Relaxed structures from a DFT study of S on N's site at the threading edge (a-type) dislocation in GaN (P63mc)

They can include metastable forms and reference structures, such as a clean host or a free molecule. Learned potentials proposed many of the starting structures, and made any amorphous part.

The defect in the dipole's cell (Ga340N339S, charge -1), relaxed in r2SCAN:
680
Lattice="27.1054 0 -0.0001 1.511 27.6512 -0.0001 0 0 10.3674" pbc="T T T"
Ga 17.974 9.808 0.003
Ga 21.075 9.774 0.004
Ga 14.911 9.945 0.002
Ga 24.166 9.851 0.004
Ga 27.196 10.044 0.003
Ga 11.895 10.131 0.001
Ga 19.52 12.544 0.006
Ga 22.581 12.565 0.006
Ga 16.497 12.693 0.003
Ga 25.59 12.763 0.004
Ga 13.501 12.894 0.002
Ga 1.447 13.052 0.002
Ga 10.527 13.122 0.002
Ga 4.454 13.261 0.002
Ga 7.515 13.283 0.001
Ga 21.039 15.257 0.005
Ga 18.053 15.421 0.004
Ga 24.021 15.463 0.005
Ga 15.076 15.658 0.003
Ga 26.985 15.759 0.004
Ga 12.078 15.859 0.004
Ga 2.899 15.967 0.005
Ga 9.047 16.011 0.004
Ga 5.971 16.051 0.004
Ga 19.647 18.092 0.005
Ga 22.418 18.109 0.006
Ga 16.725 18.406 0.003
Ga 25.337 18.466 0.004
Ga 13.694 18.599 0.005
Ga 1.278 18.675 0.006
Ga 10.62 18.743 0.004
Ga 4.382 18.791 0.004
Ga 7.507 18.812 0.004
Ga 15.555 21.281 0
Ga 26.519 21.326 0
Ga 12.327 21.445 0
Ga 2.665 21.485 0
Ga 9.113 21.54 0
Ga 5.895 21.556 0
Ga 15.922 26.671 0
Ga 26.156 26.674 0
N 17.977 9.819 1.948
N 21.078 9.782 1.947
N 24.171 9.861 1.947
N 14.906 9.958 1.948
N 11.877 10.147 1.946
N 27.212 10.055 1.945
N 3.037 10.375 1.926
N 8.943 10.419 1.925
N 5.989 10.649 1.902
N 19.527 12.562 1.941
N 22.574 12.582 1.94
N 16.504 12.705 1.944
N 25.583 12.773 1.943
N 13.508 12.912 1.946
N 1.439 13.061 1.94
N 10.532 13.134 1.94
N 4.44 13.29 1.932
N 7.527 13.312 1.932
N 21.038 15.293 1.925
N 18.048 15.426 1.937
N 24.024 15.468 1.936
N 15.078 15.673 1.946
N 26.981 15.768 1.943
N 12.085 15.874 1.945
N 2.89 15.982 1.942
N 9.057 16.028 1.943
N 5.971 16.064 1.942
N 19.572 18.109 1.918
N 22.49 18.126 1.919
N 16.676 18.41 1.94
N 25.383 18.465 1.939
N 13.675 18.611 1.947
N 1.295 18.683 1.946
N 4.388 18.795 1.947
N 7.51 18.817 1.948
N 10.618 18.752 1.947
N 18.525 21.093 1.924
N 23.528 21.114 1.924
N 19.52 1.54 1.961
N 16.174 1.606 1.959
N 22.873 1.592 1.959
N 26.26 1.735 1.961
N 12.807 1.756 1.961
N 2.564 1.917 1.964
N 9.416 1.932 1.964
N 5.994 2.093 1.971
N 17.878 4.285 1.958
N 21.166 4.271 1.958
N 24.478 4.345 1.958
N 14.579 4.383 1.958
N 0.733 4.502 1.962
N 11.238 4.544 1.962
N 4.168 4.713 1.97
N 7.817 4.733 1.97
N 19.524 7.014 1.954
N 22.734 7.035 1.954
N 16.321 7.08 1.954
N 13.118 7.22 1.955
N 25.957 7.15 1.955
N 2.094 7.365 1.953
N 9.891 7.419 1.953
N 5.212 7.798 1.952
N 6.78 7.809 1.952
N 15.461 21.288 1.952
N 26.609 21.328 1.951
N 12.299 21.444 1.952
N 2.694 21.479 1.952
N 5.903 21.548 1.953
N 9.108 21.535 1.953
S 21.03 23.504 1.987
N 17.408 23.897 1.955
N 24.66 23.911 1.954
N 14.091 24.071 1.955
N 27.999 24.088 1.956
N 4.213 24.226 1.958
N 10.791 24.214 1.958
N 7.505 24.271 1.958
N 19.328 26.493 1.964
N 22.735 26.492 1.964
N 15.92 26.648 1.964
N 26.159 26.646 1.963
N 2.454 26.821 1.961
N 12.54 26.823 1.961
N 5.834 26.972 1.964
N 9.174 26.973 1.964
Ga 19.911 19.936 2.498
Ga 22.146 19.952 2.497
Ga 17.826 0.714 2.586
Ga 21.215 0.713 2.586
Ga 14.455 0.84 2.59
Ga 24.6 0.836 2.591
Ga 0.897 1.008 2.592
Ga 11.074 1.012 2.591
Ga 4.31 1.177 2.589
Ga 7.676 1.179 2.588
Ga 19.519 3.391 2.59
Ga 22.839 3.437 2.59
Ga 16.208 3.453 2.589
Ga 12.874 3.596 2.59
Ga 26.191 3.572 2.591
Ga 2.486 3.756 2.595
Ga 9.494 3.774 2.594
Ga 5.994 3.971 2.595
Ga 17.907 6.127 2.592
Ga 21.136 6.111 2.592
Ga 14.682 6.223 2.591
Ga 24.377 6.182 2.592
Ga 0.531 6.335 2.591
Ga 11.447 6.381 2.59
Ga 3.819 6.531 2.592
Ga 8.175 6.554 2.593
Ga 19.52 8.85 2.596
Ga 16.401 8.918 2.596
Ga 22.65 8.87 2.596
Ga 25.759 8.982 2.598
Ga 13.323 9.059 2.596
Ga 1.702 9.185 2.598
Ga 10.291 9.246 2.597
Ga 4.612 9.55 2.592
Ga 7.379 9.568 2.59
Ga 17.98 11.648 2.597
Ga 21.058 11.607 2.597
Ga 24.132 11.689 2.597
Ga 14.945 11.797 2.596
Ga 27.154 11.893 2.595
Ga 11.945 11.994 2.594
Ga 3.011 12.191 2.595
Ga 8.973 12.238 2.594
Ga 5.99 12.403 2.594
Ga 19.513 14.376 2.596
Ga 22.575 14.396 2.596
Ga 16.498 14.535 2.595
Ga 25.585 14.601 2.595
Ga 13.519 14.757 2.594
Ga 1.445 14.887 2.595
Ga 10.527 14.964 2.595
Ga 4.451 15.092 2.597
Ga 7.508 15.115 2.596
Ga 21.037 17.088 2.582
Ga 18.056 17.242 2.593
Ga 24.017 17.282 2.593
Ga 15.114 17.513 2.595
Ga 26.955 17.598 2.596
Ga 12.106 17.711 2.594
Ga 2.871 17.804 2.596
Ga 5.956 17.885 2.595
Ga 9.049 17.851 2.595
Ga 16.928 20.216 2.591
Ga 25.137 20.265 2.592
Ga 13.83 20.443 2.589
Ga 1.144 20.506 2.59
Ga 4.318 20.623 2.591
Ga 7.503 20.647 2.591
Ga 10.679 20.584 2.59
Ga 15.674 23.116 2.587
Ga 26.403 23.152 2.588
Ga 2.591 23.31 2.588
Ga 12.401 23.279 2.588
Ga 5.871 23.384 2.589
Ga 9.135 23.372 2.589
Ga 17.567 25.735 2.593
Ga 24.502 25.747 2.593
Ga 21.031 25.766 2.646
Ga 14.183 25.906 2.59
Ga 27.906 25.92 2.59
Ga 4.176 26.067 2.589
Ga 7.504 26.116 2.589
Ga 10.826 26.058 2.589
Ga 18.821 22.815 2.693
Ga 23.242 22.835 2.692
N 16.212 3.464 4.55
N 22.833 3.452 4.55
N 17.912 6.132 4.545
N 21.128 6.118 4.545
N 14.708 6.224 4.543
N 24.35 6.188 4.544
N 0.449 6.329 4.541
N 11.533 6.37 4.54
N 3.561 6.494 4.521
N 8.438 6.515 4.521
N 19.517 8.846 4.54
N 16.404 8.91 4.539
N 22.644 8.866 4.54
N 13.341 9.046 4.538
N 25.742 8.972 4.537
N 1.663 9.169 4.533
N 10.333 9.226 4.533
N 4.54 9.538 4.503
N 7.454 9.556 4.503
N 17.97 11.633 4.536
N 21.057 11.596 4.536
N 24.141 11.675 4.535
N 14.939 11.783 4.537
N 27.159 11.88 4.536
N 11.942 11.977 4.537
N 3.006 12.189 4.526
N 8.979 12.233 4.526
N 5.991 12.368 4.514
N 19.501 14.349 4.527
N 22.589 14.37 4.527
N 16.494 14.525 4.534
N 25.592 14.593 4.533
N 13.514 14.741 4.539
N 1.45 14.881 4.534
N 10.521 14.953 4.535
N 4.456 15.076 4.531
N 7.501 15.098 4.531
N 21.039 17.013 4.499
N 18.082 17.243 4.522
N 23.994 17.285 4.522
N 15.138 17.506 4.54
N 26.932 17.597 4.538
N 12.113 17.7 4.541
N 2.864 17.796 4.539
N 9.047 17.841 4.539
N 5.952 17.877 4.538
N 20.243 19.857 4.544
N 21.818 19.868 4.544
N 17.105 20.233 4.546
N 24.962 20.286 4.545
N 13.886 20.44 4.548
N 28.195 20.508 4.547
N 4.302 20.625 4.546
N 7.502 20.647 4.546
N 10.694 20.581 4.546
N 5.867 23.395 4.55
N 9.137 23.381 4.55
N 17.836 0.71 4.553
N 21.204 0.71 4.553
N 14.46 0.86 4.553
N 24.595 0.86 4.553
N 0.893 1.034 4.555
N 11.078 1.033 4.555
N 4.314 1.208 4.559
N 7.672 1.208 4.559
N 19.519 3.402 4.55
N 12.884 3.611 4.551
N 26.181 3.592 4.551
N 2.47 3.771 4.558
N 9.511 3.785 4.558
N 5.995 4.032 4.571
N 19.121 22.923 4.599
N 22.943 22.943 4.598
N 15.74 23.122 4.554
N 26.338 23.162 4.554
N 2.574 23.323 4.551
N 12.418 23.287 4.552
N 21.031 25.607 4.587
N 17.581 25.743 4.556
N 24.489 25.758 4.556
N 14.191 25.92 4.554
N 27.898 25.94 4.554
N 4.176 26.09 4.554
N 7.504 26.133 4.553
N 10.825 26.077 4.554
Ga 4.885 7.713 5.088
Ga 7.111 7.729 5.088
Ga 16.176 1.624 5.181
Ga 19.52 1.558 5.179
Ga 22.871 1.614 5.182
Ga 12.808 1.777 5.181
Ga 26.257 1.761 5.182
Ga 2.56 1.94 5.182
Ga 9.42 1.952 5.181
Ga 5.994 2.126 5.178
Ga 17.879 4.296 5.18
Ga 21.163 4.284 5.18
Ga 14.586 4.392 5.178
Ga 24.47 4.359 5.179
Ga 0.714 4.512 5.177
Ga 11.258 4.549 5.176
Ga 4.123 4.735 5.183
Ga 7.864 4.754 5.183
Ga 19.522 7.015 5.182
Ga 22.721 7.037 5.182
Ga 16.333 7.078 5.181
Ga 25.913 7.148 5.181
Ga 13.164 7.213 5.179
Ga 1.947 7.353 5.181
Ga 10.041 7.403 5.18
Ga 17.974 9.808 5.187
Ga 21.075 9.774 5.187
Ga 14.911 9.945 5.186
Ga 24.166 9.851 5.188
Ga 27.196 10.044 5.187
Ga 11.895 10.131 5.185
Ga 3.014 10.372 5.182
Ga 8.969 10.415 5.181
Ga 5.991 10.572 5.17
Ga 19.52 12.544 5.19
Ga 22.581 12.565 5.19
Ga 16.497 12.692 5.187
Ga 25.59 12.762 5.188
Ga 13.501 12.893 5.186
Ga 1.447 13.051 5.186
Ga 10.527 13.122 5.186
Ga 4.454 13.261 5.186
Ga 7.515 13.283 5.185
Ga 21.039 15.256 5.189
Ga 18.053 15.42 5.188
Ga 24.021 15.463 5.189
Ga 15.075 15.657 5.188
Ga 26.986 15.758 5.188
Ga 12.078 15.859 5.188
Ga 2.899 15.967 5.189
Ga 9.046 16.011 5.188
Ga 5.971 16.051 5.188
Ga 19.648 18.092 5.185
Ga 22.418 18.109 5.186
Ga 16.722 18.403 5.194
Ga 25.34 18.463 5.195
Ga 13.693 18.598 5.189
Ga 1.28 18.675 5.19
Ga 10.619 18.743 5.189
Ga 4.382 18.79 5.188
Ga 7.507 18.812 5.188
Ga 18.819 21.083 5.201
Ga 23.24 21.105 5.2
Ga 15.551 21.28 5.185
Ga 26.523 21.325 5.185
Ga 12.325 21.445 5.185
Ga 2.667 21.485 5.185
Ga 9.113 21.54 5.185
Ga 5.896 21.556 5.185
Ga 21.031 23.706 5.181
Ga 17.462 23.909 5.207
Ga 24.607 23.928 5.208
Ga 14.112 24.081 5.186
Ga 27.978 24.104 5.186
Ga 4.208 24.245 5.183
Ga 10.794 24.23 5.183
Ga 7.505 24.287 5.183
Ga 19.314 26.511 5.188
Ga 22.749 26.513 5.188
Ga 15.917 26.673 5.184
Ga 26.161 26.677 5.184
Ga 2.454 26.848 5.183
Ga 12.54 26.845 5.183
Ga 5.837 26.998 5.181
Ga 9.171 26.997 5.181
N 19.52 1.534 7.144
N 16.182 1.598 7.146
N 22.866 1.584 7.146
N 26.258 1.734 7.145
N 12.809 1.754 7.145
N 2.563 1.916 7.148
N 9.417 1.931 7.148
N 17.879 4.284 7.141
N 21.165 4.269 7.141
N 24.476 4.343 7.143
N 14.581 4.38 7.143
N 0.733 4.502 7.145
N 11.239 4.543 7.145
N 19.524 7.014 7.137
N 22.734 7.035 7.138
N 16.322 7.079 7.138
N 25.957 7.149 7.139
N 13.119 7.219 7.139
N 2.094 7.365 7.136
N 9.891 7.419 7.136
N 5.212 7.798 7.136
N 6.78 7.809 7.136
N 17.978 9.819 7.132
N 21.078 9.782 7.131
N 24.171 9.861 7.131
N 14.906 9.958 7.132
N 11.877 10.148 7.13
N 27.212 10.055 7.129
N 3.037 10.375 7.11
N 8.943 10.42 7.109
N 5.989 10.65 7.086
N 19.527 12.562 7.124
N 22.574 12.583 7.124
N 16.504 12.706 7.128
N 25.583 12.774 7.126
N 13.508 12.914 7.13
N 1.438 13.063 7.124
N 10.533 13.135 7.124
N 4.439 13.29 7.116
N 7.527 13.312 7.116
N 21.038 15.293 7.11
N 18.048 15.428 7.121
N 24.024 15.47 7.12
N 15.081 15.678 7.13
N 26.978 15.774 7.128
N 12.086 15.876 7.129
N 2.889 15.984 7.126
N 9.057 16.028 7.127
N 5.971 16.065 7.126
N 19.573 18.109 7.1
N 22.489 18.126 7.1
N 16.685 18.428 7.129
N 25.373 18.484 7.128
N 13.679 18.614 7.131
N 1.292 18.686 7.13
N 4.387 18.796 7.131
N 7.51 18.817 7.132
N 10.619 18.753 7.131
N 18.568 21.129 7.119
N 23.485 21.149 7.118
N 15.475 21.293 7.134
N 26.595 21.333 7.134
N 12.305 21.444 7.137
N 2.688 21.479 7.137
N 5.901 21.548 7.137
N 9.11 21.535 7.137
N 14.112 24.065 7.145
N 27.978 24.083 7.145
N 4.208 24.224 7.143
N 10.796 24.213 7.143
N 7.506 24.27 7.143
N 19.329 26.473 7.148
N 22.735 26.473 7.148
N 15.923 26.645 7.148
N 26.156 26.643 7.148
N 2.452 26.818 7.145
N 12.543 26.82 7.145
N 5.833 26.971 7.148
N 9.175 26.972 7.148
N 5.994 2.093 7.155
N 4.167 4.712 7.154
N 7.817 4.732 7.154
N 21.03 23.642 7.16
N 17.466 23.893 7.156
N 24.602 23.907 7.156
Ga 19.914 19.934 7.69
Ga 22.142 19.95 7.688
Ga 19.1 22.907 7.731
Ga 22.962 22.925 7.73
Ga 21.031 25.582 7.72
Ga 17.841 0.688 7.772
Ga 21.2 0.686 7.772
Ga 14.46 0.836 7.773
Ga 24.596 0.832 7.774
Ga 0.895 1.006 7.775
Ga 11.076 1.01 7.775
Ga 4.31 1.176 7.772
Ga 7.676 1.178 7.772
Ga 16.211 3.446 7.773
Ga 19.519 3.385 7.772
Ga 22.835 3.43 7.773
Ga 12.875 3.595 7.773
Ga 26.19 3.571 7.774
Ga 2.485 3.755 7.778
Ga 9.495 3.774 7.777
Ga 5.994 3.971 7.779
Ga 17.907 6.125 7.775
Ga 21.135 6.109 7.775
Ga 14.683 6.221 7.774
Ga 24.376 6.18 7.775
Ga 0.531 6.334 7.775
Ga 11.447 6.381 7.774
Ga 3.818 6.531 7.776
Ga 8.175 6.553 7.776
Ga 19.52 8.849 7.78
Ga 16.401 8.918 7.78
Ga 22.65 8.869 7.78
Ga 25.758 8.981 7.781
Ga 13.323 9.059 7.78
Ga 1.701 9.185 7.782
Ga 10.291 9.246 7.78
Ga 4.612 9.551 7.775
Ga 7.379 9.568 7.774
Ga 17.98 11.648 7.781
Ga 21.058 11.608 7.781
Ga 24.132 11.689 7.781
Ga 14.945 11.798 7.78
Ga 27.153 11.893 7.779
Ga 11.945 11.995 7.778
Ga 3.01 12.193 7.778
Ga 8.973 12.238 7.777
Ga 5.99 12.403 7.778
Ga 19.512 14.376 7.779
Ga 22.576 14.397 7.779
Ga 16.499 14.536 7.779
Ga 25.584 14.603 7.778
Ga 13.521 14.76 7.778
Ga 1.443 14.891 7.779
Ga 10.528 14.965 7.778
Ga 4.45 15.093 7.781
Ga 7.508 15.115 7.78
Ga 21.037 17.089 7.765
Ga 18.056 17.246 7.775
Ga 24.016 17.286 7.775
Ga 15.122 17.523 7.778
Ga 26.947 17.608 7.779
Ga 12.109 17.713 7.778
Ga 2.868 17.806 7.78
Ga 5.955 17.885 7.779
Ga 9.05 17.852 7.779
Ga 16.96 20.25 7.775
Ga 25.104 20.299 7.775
Ga 13.842 20.447 7.772
Ga 1.132 20.511 7.773
Ga 4.314 20.624 7.774
Ga 7.503 20.647 7.775
Ga 10.683 20.585 7.774
Ga 15.724 23.117 7.771
Ga 26.354 23.152 7.772
Ga 2.579 23.31 7.772
Ga 12.413 23.279 7.771
Ga 5.869 23.384 7.773
Ga 9.137 23.372 7.773
Ga 17.578 25.73 7.776
Ga 24.492 25.742 7.776
Ga 14.189 25.902 7.773
Ga 27.9 25.917 7.774
Ga 4.174 26.066 7.773
Ga 7.504 26.115 7.772
Ga 10.828 26.057 7.772
N 17.84 0.705 9.739
N 21.2 0.705 9.739
N 14.462 0.857 9.737
N 24.593 0.858 9.737
N 0.892 1.033 9.738
N 11.078 1.033 9.738
N 4.314 1.208 9.743
N 7.673 1.208 9.743
N 19.519 3.402 9.734
N 22.832 3.45 9.733
N 16.213 3.463 9.733
N 12.885 3.61 9.734
N 26.18 3.591 9.734
N 2.47 3.77 9.742
N 9.511 3.785 9.742
N 17.912 6.132 9.728
N 21.128 6.118 9.729
N 14.708 6.223 9.727
N 24.35 6.188 9.727
N 0.448 6.328 9.724
N 11.533 6.37 9.724
N 3.561 6.494 9.705
N 8.438 6.515 9.705
N 19.517 8.846 9.724
N 16.404 8.91 9.723
N 22.644 8.866 9.723
N 13.341 9.046 9.721
N 25.742 8.972 9.721
N 1.663 9.169 9.717
N 10.334 9.226 9.717
N 4.54 9.538 9.687
N 7.454 9.556 9.687
N 17.97 11.633 9.72
N 21.057 11.596 9.719
N 24.141 11.675 9.719
N 14.939 11.783 9.721
N 27.159 11.88 9.719
N 11.942 11.977 9.721
N 3.006 12.189 9.709
N 8.979 12.233 9.709
N 5.991 12.368 9.698
N 19.501 14.349 9.71
N 22.589 14.37 9.71
N 16.494 14.525 9.717
N 25.592 14.594 9.717
N 13.514 14.741 9.722
N 1.449 14.881 9.717
N 10.521 14.953 9.719
N 4.456 15.076 9.714
N 7.501 15.098 9.714
N 21.039 17.014 9.683
N 18.084 17.243 9.705
N 23.992 17.285 9.705
N 15.14 17.508 9.722
N 26.93 17.599 9.721
N 12.114 17.701 9.724
N 2.863 17.796 9.722
N 9.047 17.841 9.723
N 5.951 17.877 9.722
N 20.245 19.858 9.741
N 21.815 19.868 9.741
N 17.114 20.24 9.73
N 24.954 20.293 9.729
N 13.89 20.441 9.732
N 28.192 20.509 9.731
N 4.301 20.625 9.729
N 7.502 20.647 9.729
N 10.695 20.582 9.73
N 19.167 22.925 9.695
N 22.898 22.943 9.695
N 15.753 23.121 9.738
N 26.326 23.161 9.737
N 2.571 23.323 9.734
N 12.421 23.287 9.734
N 5.866 23.395 9.733
N 9.138 23.381 9.733
N 21.031 25.6 9.701
N 17.59 25.743 9.745
N 24.48 25.758 9.745
N 14.194 25.92 9.738
N 27.894 25.94 9.738
N 4.175 26.09 9.738
N 7.504 26.133 9.737
N 10.826 26.077 9.738
N 5.995 4.032 9.755
Ga 21.03 23.679 10.039
Ga 4.885 7.713 10.271
Ga 7.111 7.729 10.271
Ga 17.49 23.898 10.347
Ga 24.579 23.916 10.347
Ga 16.178 1.621 10.36
Ga 19.52 1.558 10.362
Ga 22.868 1.61 10.36
Ga 12.809 1.776 10.364
Ga 26.256 1.76 10.365
Ga 2.559 1.939 10.365
Ga 9.42 1.951 10.364
Ga 5.994 2.126 10.362
Ga 17.879 4.296 10.363
Ga 21.163 4.283 10.363
Ga 14.587 4.391 10.361
Ga 24.47 4.358 10.362
Ga 0.714 4.512 10.36
Ga 11.258 4.549 10.359
Ga 4.123 4.735 10.366
Ga 7.864 4.754 10.366
Ga 19.522 7.015 10.366
Ga 22.721 7.037 10.366
Ga 16.333 7.078 10.365
Ga 25.912 7.148 10.364
Ga 13.165 7.213 10.362
Ga 1.947 7.353 10.364
Ga 10.041 7.403 10.363
Ga 3.014 10.372 10.365
Ga 8.969 10.415 10.364
Ga 5.991 10.572 10.353
Ga 18.827 21.106 10.356
Ga 23.231 21.128 10.355
Ga 14.117 24.081 10.362
Ga 27.972 24.103 10.362
Ga 4.207 24.245 10.365
Ga 10.796 24.23 10.365
Ga 7.505 24.287 10.366
Ga 19.336 26.499 10.351
Ga 22.727 26.5 10.351
Ga 2.453 26.848 10.366
Ga 12.541 26.845 10.365
Ga 5.837 26.998 10.364
Ga 9.171 26.997 10.364
